Relaxed surfaces of MnNi2In4 (P4/mmm)

Miller indices refer to the conventional cell with roughly a = 4.5 Å, c = 6.5 Å. A slab's termination, or an adsorbate's site, needn't be the most stable one. Unless it was free, the lattice is the bulk crystal's, which may come from another functional.

A (100) slab (24 In, 6 Mn and 12 Ni atoms), relaxed in r2SCAN with the first 14 atoms held:
42
Lattice="6.392 0 0 0 8.822 0 0 0 25.3675" pbc="T T F"
Mn 0 0 11.581
Ni 3.196 0 11.581
In 1.699 2.205 11.581
In 4.693 2.205 11.581
Mn 0 4.411 11.581
Ni 3.196 4.411 11.581
In 1.699 6.616 11.581
In 4.693 6.616 11.581
In 1.699 0 13.786
In 4.693 0 13.786
Ni 0 2.205 13.786
In 1.699 4.411 13.786
In 4.693 4.411 13.786
Ni 0 6.616 13.786
Mn 0 0 7.015
Mn 0 4.411 7.015
In 1.708 2.205 7.074
In 4.684 2.205 7.074
In 1.708 6.616 7.074
In 4.684 6.616 7.074
Ni 3.196 0 7.234
Ni 3.196 4.411 7.234
In 1.675 0 9.337
In 4.718 0 9.337
In 1.675 4.411 9.337
In 4.718 4.411 9.337
Ni 0 2.205 9.526
Ni 0 6.616 9.526
Ni 3.196 0 15.961
In 1.748 2.205 15.965
In 4.645 2.205 15.965
Ni 3.196 4.411 15.961
In 1.748 6.616 15.965
In 4.645 6.616 15.965
Mn 0 0 16.117
Mn 0 4.411 16.117
Ni 0 2.205 17.856
Ni 0 6.616 17.856
In 1.687 0 18.38
In 4.705 0 18.38
In 1.687 4.411 18.38
In 4.705 4.411 18.38

A (112) slab (24 In, 6 Mn and 12 Ni atoms), relaxed in r2SCAN:
42
Lattice="6.2381 0 0 0 8.9315 0 0 0 25.6425" pbc="T T F"
In 1.607 4.436 7.005
In 4.632 4.436 7.005
Mn 3.119 6.805 7.112
In 1.478 0.144 7.211
In 4.76 0.144 7.211
Ni 0 2.388 7.411
Ni 0 6.607 7.477
In 1.589 2.26 9.394
In 4.649 2.26 9.394
Mn 0 4.574 9.366
Ni 3.119 0.101 9.462
In 1.607 6.85 9.541
In 4.631 6.85 9.541
Ni 3.119 4.505 9.634
In 1.556 0.08 11.6
In 4.682 0.08 11.6
Mn 3.119 2.4 11.727
Ni 0 6.863 11.707
Ni 0 2.351 11.765
In 1.528 4.689 11.789
In 4.71 4.689 11.789
Mn 0 0.214 13.914
Ni 3.119 0.261 13.877
Ni 3.119 4.682 13.934
In 1.591 6.857 13.852
In 4.647 6.857 13.852
In 1.563 2.533 14.041
In 4.675 2.533 14.041
Ni 0 7.04 16.008
In 1.512 4.695 16.099
In 4.726 4.695 16.099
In 1.531 0.353 16.247
In 4.708 0.353 16.247
Ni 0 2.512 16.178
Mn 3.119 6.971 16.275
Ni 3.119 0.227 18.23
Ni 3.119 4.938 18.163
In 1.641 2.471 18.43
In 4.597 2.471 18.43
Mn 0 4.741 18.529
In 1.513 7.11 18.636
In 4.725 7.11 18.636

A (101) slab (24 In, 6 Mn and 12 Ni atoms), relaxed in r2SCAN:
42
Lattice="8.822 0 0 4.411 7.7663 0 0 0 25.2314" pbc="T T F"
Mn 4.411 7.698 7.435
In 4.411 4.991 7.816
In 8.822 5.299 7.974
In 2.304 1.325 8.12
In 6.518 1.325 8.12
Ni 8.822 2.531 8.876
Ni 4.411 2.672 9.038
Ni 6.504 6.472 9.097
Ni 11.14 6.472 9.097
In 6.666 3.852 9.717
In 10.978 3.852 9.717
In 4.411 0.114 9.782
In 8.822 0.165 10.108
Mn 4.411 5.191 10.702
Mn 8.822 5.33 10.848
In 4.411 2.572 11.648
In 8.822 2.659 11.588
In 6.572 6.645 11.8
In 11.072 6.645 11.8
Ni 4.411 0.019 12.489
Ni 6.602 4.007 12.619
Ni 11.042 4.007 12.619
Ni 8.822 0.23 12.744
In 2.25 1.37 13.433
In 6.572 1.37 13.433
In 4.411 5.445 13.585
In 8.822 5.357 13.644
Mn 8.822 2.686 14.383
Mn 4.411 2.825 14.529
In 4.411 0.084 15.125
In 8.822 0.137 15.452
In 6.665 4.165 15.513
In 10.979 4.165 15.513
Ni 2.319 1.544 16.136
Ni 6.503 1.544 16.136
Ni 4.411 5.345 16.195
Ni 8.822 5.484 16.357
In 6.519 6.691 17.114
In 11.125 6.691 17.114
In 8.822 2.721 17.258
In 4.411 3.026 17.416
Mn 4.411 0.319 17.797

A (113) slab (48 In, 12 Mn and 24 Ni atoms), relaxed in r2SCAN with the first 30 atoms held:
84
Lattice="6.2381 0 0 0 22.664 0 0 0 24.8962" pbc="T T F"
Ni 0 5.408 10.689
Ni 3.119 16.74 10.689
In 1.56 7.54 11.045
In 4.679 7.54 11.045
In 1.56 18.872 11.045
In 4.679 18.872 11.045
Ni 0 9.787 11.568
Mn 3.119 9.787 11.568
Mn 0 21.119 11.568
Ni 3.119 21.119 11.568
In 1.56 0.701 12.092
In 4.679 0.701 12.092
In 1.56 12.033 12.092
In 4.679 12.033 12.092
Ni 3.119 2.833 12.448
Ni 0 14.165 12.448
In 1.56 4.965 12.804
In 4.679 4.965 12.804
In 1.56 16.297 12.804
In 4.679 16.297 12.804
Mn 0 7.211 13.328
Ni 3.119 7.211 13.328
Ni 0 18.543 13.328
Mn 3.119 18.543 13.328
In 1.56 9.457 13.851
In 4.679 9.457 13.851
In 1.56 20.789 13.851
In 4.679 20.789 13.851
Ni 0 0.257 14.207
Ni 3.119 11.589 14.207
In 1.476 1.818 7.481
In 4.762 1.818 7.481
In 1.605 12.885 7.595
In 4.634 12.885 7.595
Ni 3.119 22.627 7.625
Mn 3.119 15.175 7.941
Mn 0 4.047 8.051
Ni 3.119 3.794 8.261
Ni 0 14.873 8.264
In 1.631 6.139 8.413
In 4.607 6.139 8.413
In 1.482 17.275 8.458
In 4.756 17.275 8.458
Ni 3.119 8.133 9.134
In 1.518 10.106 9.105
In 4.72 10.106 9.105
Ni 0 19.296 9.101
In 1.532 21.34 9.082
In 4.706 21.34 9.082
Mn 3.119 0.968 9.785
Mn 0 12.342 9.816
Ni 0 0.924 9.936
Ni 3.119 12.239 9.919
In 1.539 3.299 10.323
In 4.699 3.299 10.323
In 1.596 14.616 10.34
In 4.642 14.616 10.34
In 1.523 2.382 14.556
In 4.715 2.382 14.556
In 1.58 13.699 14.573
In 4.658 13.699 14.573
Ni 0 4.759 14.978
Ni 3.119 16.074 14.96
Mn 3.119 4.657 15.08
Mn 0 16.03 15.112
In 1.601 6.892 15.791
In 4.637 6.892 15.791
Ni 0 8.866 15.763
In 1.587 18.323 15.814
In 4.651 18.323 15.814
Ni 3.119 20.367 15.795
In 1.638 22.387 16.438
In 4.601 22.387 16.438
In 1.489 10.86 16.483
In 4.75 10.86 16.483
Ni 3.119 2.125 16.633
Ni 0 13.205 16.635
Mn 3.119 12.952 16.846
Mn 0 1.823 16.955
In 1.514 4.113 17.301
In 4.724 4.113 17.301
Ni 0 17.036 17.272
In 1.643 15.181 17.416
In 4.595 15.181 17.416

A (201) slab (40 In, 10 Mn and 20 Ni atoms), relaxed in r2SCAN with the first 24 atoms held:
70
Lattice="8.822 0 0 4.411 13.5237 0 0 0 24.7644" pbc="T T F"
Ni 2.205 5.323 10.786
Ni 6.616 5.323 10.786
Mn 4.411 12.085 10.786
Mn 8.822 12.085 10.786
In 2.205 0.168 11.34
In 6.616 0.168 11.34
In 4.411 6.929 11.34
In 8.822 6.929 11.34
Ni 4.411 1.583 11.828
Ni 8.822 1.583 11.828
In 2.205 2.997 12.316
In 6.616 2.997 12.316
In 4.411 9.759 12.316
In 8.822 9.759 12.316
Mn 4.411 4.604 12.87
Mn 8.822 4.604 12.87
Ni 6.616 11.366 12.87
Ni 11.027 11.366 12.87
In 2.205 6.21 13.425
In 6.616 6.21 13.425
In 4.411 12.972 13.425
In 8.822 12.972 13.425
Ni 4.411 7.625 13.913
Ni 8.822 7.625 13.913
In 2.205 1.581 7.395
In 6.616 1.581 7.395
Ni 4.411 3.117 7.795
Ni 8.822 3.117 7.795
In 2.205 4.525 7.952
In 6.616 4.525 7.952
In 4.411 11.277 8.048
In 8.822 11.277 8.048
Mn 4.411 6.035 8.671
Mn 8.822 6.035 8.671
Ni 6.616 12.735 8.939
Ni 11.027 12.735 8.939
In 4.411 0.801 9.119
In 8.822 0.801 9.119
In 6.616 7.675 9.081
In 11.027 7.675 9.081
Ni 4.411 8.999 9.694
Ni 8.822 8.999 9.694
In 4.411 3.713 10.242
In 8.822 3.713 10.242
In 6.616 10.396 10.196
In 11.027 10.396 10.196
In 4.411 2.269 14.35
In 8.822 2.269 14.35
In 6.616 8.995 14.334
In 11.027 8.995 14.334
Ni 2.205 3.898 14.957
Ni 6.616 3.898 14.957
Mn 4.411 10.628 15.015
Mn 8.822 10.628 15.015
In 6.616 12.415 15.467
In 11.027 12.415 15.467
In 4.411 5.6 15.641
In 8.822 5.6 15.641
Ni 4.411 0.263 16.048
Ni 8.822 0.263 16.048
In 2.205 1.577 16.646
In 6.616 1.577 16.646
Ni 6.616 10.111 16.643
Ni 11.027 10.111 16.643
In 4.411 8.383 16.682
In 8.822 8.383 16.682
Mn 4.411 3.202 16.875
Mn 8.822 3.202 16.875
In 4.411 11.589 17.648
In 8.822 11.589 17.648
